Relaxed structures: R-3c Al2O3(0001) on Fm-3m TmN(100)

3 cells of Al2O3(0001) on 5 of TmN(100), with [1-210] along [001]; the film is strained by +0.6% and −3.2% in the plane and +0.8% along its normal. The learned potential PET-MAD placed the film on the substrate, for up to three pairs of terminations. DFT then relaxed up to 6 Å on each side of the interface, with the rest of the substrate held and the rest of the film rigid, and the same atoms of each slab alone.

The interface (48 Al, 50 N, 72 O and 50 Tm atoms), relaxed in r2SCAN+rVV10:
220
Lattice="3.3775 3.3775 0 -10.1324 6.755 0 0 0 53.76" pbc="T T F"
Tm -1.689 1.687 6.96
N -3.381 3.375 7.012
N -0.003 3.375 7.012
N 3.374 3.375 7.012
Tm -5.066 5.064 6.96
Tm -1.689 5.064 6.96
N -6.758 6.753 7.012
N -3.381 6.753 7.012
Tm -8.444 8.442 6.96
Tm -5.066 8.442 6.96
N -1.692 1.689 9.362
N 1.686 1.689 9.362
Tm -3.376 3.377 9.381
Tm 0.001 3.377 9.381
N -5.069 5.067 9.362
N -1.692 5.067 9.362
Tm -10.131 6.754 9.381
Tm -6.753 6.754 9.381
Tm -3.376 6.754 9.381
N -5.069 8.444 9.362
N 0 0 11.872
Tm -1.689 1.689 11.872
Tm 1.689 1.689 11.872
N -3.377 3.377 11.872
N 0 3.378 11.872
Tm -5.066 5.066 11.872
Tm -1.689 5.066 11.872
N -6.755 6.755 11.872
N -3.378 6.755 11.872
Tm -5.066 8.444 11.872
Tm 0 0 14.261
N -1.689 1.689 14.261
N 1.689 1.689 14.261
Tm -3.377 3.377 14.261
Tm 0 3.378 14.261
N -5.066 5.066 14.261
N -1.689 5.066 14.261
Tm -6.755 6.755 14.261
Tm -3.378 6.755 14.261
N -5.066 8.444 14.261
N 0 0 16.649
Tm -1.689 1.689 16.649
Tm 1.689 1.689 16.649
N -3.377 3.377 16.649
N 0 3.378 16.649
Tm -5.066 5.066 16.649
Tm -1.689 5.066 16.649
N -6.755 6.755 16.649
N -3.378 6.755 16.649
Tm -5.066 8.444 16.649
Tm 0 0 19.037
N -1.689 1.689 19.037
N 1.689 1.689 19.037
Tm -3.377 3.377 19.037
Tm 0 3.378 19.037
N -5.066 5.066 19.037
N -1.689 5.066 19.037
Tm -6.755 6.755 19.037
Tm -3.378 6.755 19.037
N -5.066 8.444 19.037
N 0 0 21.425
Tm -1.689 1.689 21.425
Tm 1.689 1.689 21.425
N -3.377 3.377 21.425
N 0 3.378 21.425
Tm -5.066 5.066 21.425
Tm -1.689 5.066 21.425
N -6.755 6.755 21.425
N -3.378 6.755 21.425
Tm -5.066 8.444 21.425
Tm 0 0 23.814
N -1.689 1.689 23.814
N 1.689 1.689 23.814
Tm -3.377 3.377 23.814
Tm 0 3.378 23.814
N -5.066 5.066 23.814
N -1.689 5.066 23.814
Tm -6.755 6.755 23.814
Tm -3.378 6.755 23.814
N -5.066 8.444 23.814
Tm 1.675 1.694 26.138
Tm -1.672 1.667 26.197
N -0.007 3.379 26.192
N 3.374 3.379 26.167
Tm -5.066 5.074 26.249
N -6.755 6.742 26.172
Tm -5.095 8.463 26.166
N -3.401 3.4 26.319
Tm -1.669 5.056 26.271
N -3.356 6.732 26.311
N -1.651 1.691 28.416
N -8.402 8.468 28.361
N -5.078 8.472 28.374
Tm -6.905 6.853 28.486
Tm 0.122 3.214 28.573
Tm -3.513 6.895 28.631
Tm -6.776 10.091 28.611
Tm -3.252 3.263 28.666
N -1.546 4.976 28.71
N -5.162 5.216 28.704
Al -1.285 4.751 30.538
Al -5.411 5.5 30.53
O -7.056 6.03 31.023
O -3.367 2.412 31.079
O -0.698 3.133 31.051
O 1.871 3.806 31.13
O -4.425 6.845 31.085
O -6.278 8.695 31.142
O 1.168 1.27 31.194
O -2.837 4.849 31.242
O -5.245 3.972 31.259
Al 0.056 0.105 31.842
Al -1.865 2.009 31.897
Al -7.395 7.543 31.913
Al -3.037 6.362 32.14
Al -4.793 8.287 32.149
Al 0.755 2.781 32.183
Al -3.805 3.76 32.375
O -0.424 1.506 33.208
O -8.626 6.507 33.219
O -2.226 3.277 33.311
O 0.458 4.249 33.3
O -6.149 7.18 33.292
O -3.42 7.813 33.332
O -7.797 9.046 33.264
O -4.07 5.345 33.361
O -1.626 6.049 33.369
Al -1.132 4.509 34.173
Al -5.653 5.644 34.167
Al -0.001 0.04 34.316
Al -1.941 1.926 34.601
Al -7.493 7.559 34.586
Al -3.031 6.427 34.676
O 1.008 1.07 35.504
O -0.796 3.154 35.496
O 1.969 3.768 35.513
O -5.299 4.28 35.496
O -2.534 4.894 35.513
O -0.118 5.573 35.504
O -7.038 6.02 35.513
O -4.621 6.699 35.504
O -6.425 8.783 35.496
Al 0.741 2.659 36.359
Al -3.762 3.785 36.359
Al -4.888 8.288 36.359
Al -0.035 0.043 36.825
Al -1.161 4.546 36.825
Al -5.664 5.672 36.825
O -0.302 1.632 37.68
O 2.114 2.311 37.67
O -2.389 3.437 37.67
O 0.376 4.051 37.688
O -4.128 5.177 37.688
O -1.428 6.136 37.68
O -8.631 6.303 37.688
O -5.931 7.261 37.68
O -3.515 7.94 37.67
Al -1.893 1.901 38.535
Al -3.019 6.405 38.535
Al -7.522 7.53 38.535
Al 0.723 2.677 39
Al -3.781 3.803 39
Al -4.906 8.306 39
O 1.831 3.905 39.847
O -2.672 5.03 39.847
O -7.175 6.156 39.847
O -3.285 2.267 39.864
O -0.868 2.946 39.854
O -5.371 4.072 39.854
O -4.411 6.771 39.864
O -8.914 7.896 39.864
O -6.497 8.575 39.854
Al -0.009 0.032 40.71
Al -1.135 4.535 40.71
Al -5.638 5.661 40.71
Al -1.911 1.919 41.175
Al -3.037 6.422 41.175
Al -7.54 7.548 41.175
O -0.375 1.424 42.039
O 2.325 2.383 42.031
O -2.179 3.509 42.031
O 0.237 4.187 42.021
O -6.682 4.634 42.031
O -4.266 5.313 42.021
O -1.501 5.928 42.039
O -8.769 6.439 42.021
O -6.004 7.053 42.039
Al 0.732 2.652 42.89
Al -3.772 3.778 42.89
Al -4.898 8.281 42.89
Al -0.033 0.054 43.336
Al -1.159 4.557 43.336
Al -5.662 5.683 43.336
O 1.083 1.263 44.206
O -3.42 2.389 44.206
O -0.682 3.027 44.225
O 1.771 3.72 44.226
O -5.185 4.153 44.225
O -2.733 4.846 44.226
O -7.236 5.971 44.226
O -4.546 6.893 44.206
O -6.311 8.656 44.225
Al -1.907 1.907 45.226
Al -3.033 6.41 45.226
Al -7.536 7.536 45.226
Al 0.706 2.666 45.48
Al -3.797 3.791 45.48
Al -4.923 8.295 45.48
O -0.466 1.629 46.376
O 2.172 2.187 46.388
O -2.332 3.313 46.388
O 0.452 4.185 46.393
O -4.052 5.311 46.393
O -1.592 6.133 46.376
O -8.555 6.437 46.393
O -6.095 7.258 46.376
O -3.457 7.816 46.388
Al 3.322 3.396 46.606
Al -1.181 4.521 46.606
Al -5.684 5.647 46.606

The strained slab of R-3c Al2O3(0001) alone (48 Al and 72 O atoms), relaxed in r2SCAN+rVV10:
120
Lattice="3.3775 3.3775 0 -10.1324 6.755 0 0 0 28.8" pbc="T T F"
Al -0.021 0.039 6.587
Al -1.147 4.543 6.587
Al -5.651 5.668 6.587
O 1.132 1.247 6.776
O -3.372 2.373 6.776
O -0.739 2.929 6.789
O 1.722 3.753 6.772
O -5.242 4.055 6.789
O -2.781 4.879 6.772
O -7.284 6.005 6.772
O -4.497 6.876 6.776
O -6.368 8.558 6.789
Al -1.909 1.894 7.683
Al -3.035 6.397 7.683
Al -7.538 7.523 7.683
Al 0.705 2.652 7.937
Al -3.799 3.778 7.937
Al -4.925 8.281 7.937
O -0.521 1.532 8.941
O 0.404 4.217 8.939
O -4.099 5.343 8.939
O -1.647 6.036 8.942
O -8.602 6.469 8.939
O -6.15 7.162 8.942
O -2.286 3.295 8.959
O -3.411 7.798 8.959
O -7.914 8.924 8.959
Al 3.335 3.379 9.832
Al -1.169 4.505 9.832
Al -5.672 5.631 9.832
Al -1.934 1.908 10.277
Al -3.06 6.412 10.277
Al -7.563 7.537 10.277
O 0.977 1.05 11.136
O -0.827 3.135 11.129
O 1.938 3.749 11.146
O -5.33 4.261 11.129
O -2.566 4.875 11.146
O -0.149 5.554 11.136
O -7.069 6.001 11.146
O -4.652 6.68 11.136
O -6.456 8.764 11.129
Al 0.71 2.64 11.992
Al -3.793 3.766 11.992
Al -4.919 8.269 11.992
Al 3.311 3.401 12.458
Al -1.192 4.527 12.458
Al -5.696 5.653 12.458
O -0.334 1.613 13.313
O 2.082 2.292 13.303
O -2.421 3.418 13.303
O 0.344 4.032 13.321
O -4.159 5.158 13.321
O -1.46 6.116 13.313
O -8.662 6.284 13.321
O -5.963 7.242 13.313
O -3.547 7.921 13.303
Al -1.924 1.882 14.168
Al -3.05 6.385 14.168
Al -7.554 7.511 14.168
Al 0.691 2.658 14.633
Al -3.812 3.784 14.633
Al -4.938 8.287 14.633
O -3.316 2.248 15.497
O -0.9 2.927 15.487
O 1.8 3.885 15.48
O -5.403 4.053 15.487
O -2.704 5.011 15.48
O -7.207 6.137 15.48
O -4.442 6.751 15.497
O -8.945 7.877 15.497
O -6.529 8.556 15.487
Al 3.337 3.39 16.343
Al -1.167 4.516 16.343
Al -5.67 5.642 16.343
Al -1.943 1.9 16.808
Al -3.069 6.403 16.808
Al -7.572 7.529 16.808
O -0.406 1.405 17.672
O 2.293 2.364 17.664
O -2.21 3.489 17.664
O 0.206 4.168 17.654
O -6.713 4.615 17.664
O -4.297 5.294 17.654
O -1.532 5.908 17.672
O -8.801 6.42 17.654
O -6.035 7.034 17.672
Al 0.7 2.632 18.522
Al -3.803 3.758 18.522
Al -4.929 8.262 18.522
Al 3.313 3.412 18.969
Al -1.191 4.538 18.969
Al -5.694 5.664 18.969
O 1.052 1.244 19.839
O -3.451 2.37 19.839
O -4.577 6.873 19.839
O -0.713 3.008 19.857
O 1.739 3.7 19.859
O -5.216 4.134 19.857
O -2.764 4.826 19.859
O -7.267 5.952 19.859
O -6.342 8.637 19.857
Al -1.938 1.888 20.859
Al -3.064 6.391 20.859
Al -7.567 7.517 20.859
Al 0.675 2.646 21.113
Al -3.828 3.772 21.113
Al -4.954 8.275 21.113
O -0.497 1.61 22.008
O 2.14 2.168 22.021
O -2.363 3.294 22.021
O 0.42 4.166 22.026
O -4.083 5.291 22.026
O -1.623 6.113 22.008
O -8.586 6.417 22.026
O -6.127 7.239 22.008
O -3.489 7.797 22.021
Al 3.291 3.376 22.239
Al -1.212 4.502 22.239
Al -5.715 5.628 22.239
